Relaxed crystal structures

Zr3GeSi (Cmmm), relaxed in r2SCAN:
{"group": "Cmmm", "cell": {"a": 10.102, "b": 10.141, "c": 3.732}, "sites": [["Zr", "4e", 0.25, 0.25, 0], ["Zr", "4h", 0.1759, 0, 0.5], ["Zr", "4j", 0, 0.3303, 0.5], ["Ge", "4i", 0, 0.1274, 0], ["Si", "4g", 0.377, 0, 0]]}

Zr4BN (Cmmm), relaxed in r2SCAN:
{"group": "Cmmm", "cell": {"a": 7.813, "b": 7.763, "c": 3.448}, "sites": [["Zr", "4g", 0.3024, 0, 0], ["Zr", "4j", 0, 0.2095, 0.5], ["B", "2a", 0, 0, 0], ["N", "2c", 0.5, 0, 0.5]]}
